Relaxed crystal structures

Bi3WO7 (C2), relaxed in r2SCAN:
{"group": "C2", "cell": {"a": 7.769, "b": 11.038, "c": 7.593, "beta": 90.97}, "sites": [["Bi", "4c", 0.0478, 0, 0.2486], ["Bi", "4c", 0.2354, 0.259, 0.0162], ["Bi", "4c", 0.2393, 0.743, 0.4922], ["W", "4c", 0.006, 0.4921, 0.2508], ["O", "2a", 0, 0.1517, 0], ["O", "2a", 0, 0.428, 0], ["O", "2a", 0, 0.8896, 0], ["O", "2b", 0, 0.1601, 0.5], ["O", "2b", 0, 0.5226, 0.5], ["O", "2b", 0, 0.8787, 0.5], ["O", "4c", 0.1593, 0.6127, 0.2026], ["O", "4c", 0.1629, 0.3555, 0.2865], ["O", "4c", 0.2001, 0.607, 0.7824], ["O", "4c", 0.2068, 0.3765, 0.7215]]}

W10O29 (P2/m), relaxed in r2SCAN:
{"group": "P2/m", "cell": {"a": 12.075, "b": 3.776, "c": 23.702, "beta": 94.38}, "sites": [["W", "2m", 0.0167, 0, 0.824], ["W", "2m", 0.1133, 0, 0.329], ["W", "2m", 0.1441, 0, 0.9739], ["W", "2m", 0.1767, 0, 0.6195], ["W", "2m", 0.2345, 0, 0.4856], ["W", "2m", 0.2728, 0, 0.1232], ["W", "2m", 0.308, 0, 0.7735], ["W", "2m", 0.3999, 0, 0.2755], ["W", "2m", 0.4351, 0, 0.9254], ["W", "2m", 0.4748, 0, 0.5683], ["O", "1a", 0, 0, 0], ["O", "1d", 0.5, 0, 0], ["O", "2m", 0.0359, 0, 0.6385], ["O", "2m", 0.0506, 0, 0.2591], ["O", "2m", 0.0827, 0, 0.8956], ["O", "2m", 0.1248, 0, 0.5321], ["O", "2m", 0.1254, 0, 0.1538], ["O", "2m", 0.1626, 0, 0.7909], ["O", "2m", 0.1706, 0, 0.4164], ["O", "2m", 0.2089, 0, 0.0507], ["O", "2m", 0.251, 0, 0.6869], ["O", "2m", 0.2582, 0, 0.3122], ["O", "2m", 0.2915, 0, 0.9486], ["O", "2m", 0.3209, 0, 0.5745], ["O", "2m", 0.3341, 0, 0.2061], ["O", "2m", 0.37, 0, 0.8449], ["O", "2m", 0.4013, 0, 0.4792], ["O", "2m", 0.4171, 0, 0.1029], ["O", "2m", 0.4558, 0, 0.7428], ["O", "2m", 0.4664, 0, 0.3621], ["O", "2n", 0.0193, 0.5, 0.818], ["O", "2n", 0.1127, 0.5, 0.3382], ["O", "2n", 0.1449, 0.5, 0.9733], ["O", "2n", 0.1805, 0.5, 0.6107], ["O", "2n", 0.2534, 0.5, 0.4886], ["O", "2n", 0.2703, 0.5, 0.1282], ["O", "2n", 0.3089, 0.5, 0.7661], ["O", "2n", 0.4009, 0.5, 0.2844], ["O", "2n", 0.4374, 0.5, 0.9226], ["O", "2n", 0.4737, 0.5, 0.562]]}

BiWO4 (Cmcm), relaxed in r2SCAN:
{"group": "Cmcm", "cell": {"a": 3.857, "b": 15.165, "c": 5.586}, "sites": [["Bi", "4c", 0, 0.3085, 0.25], ["W", "4c", 0, 0.083, 0.25], ["O", "4a", 0, 0, 0], ["O", "4c", 0, 0.5879, 0.25], ["O", "8f", 0, 0.1872, 0.017]]}
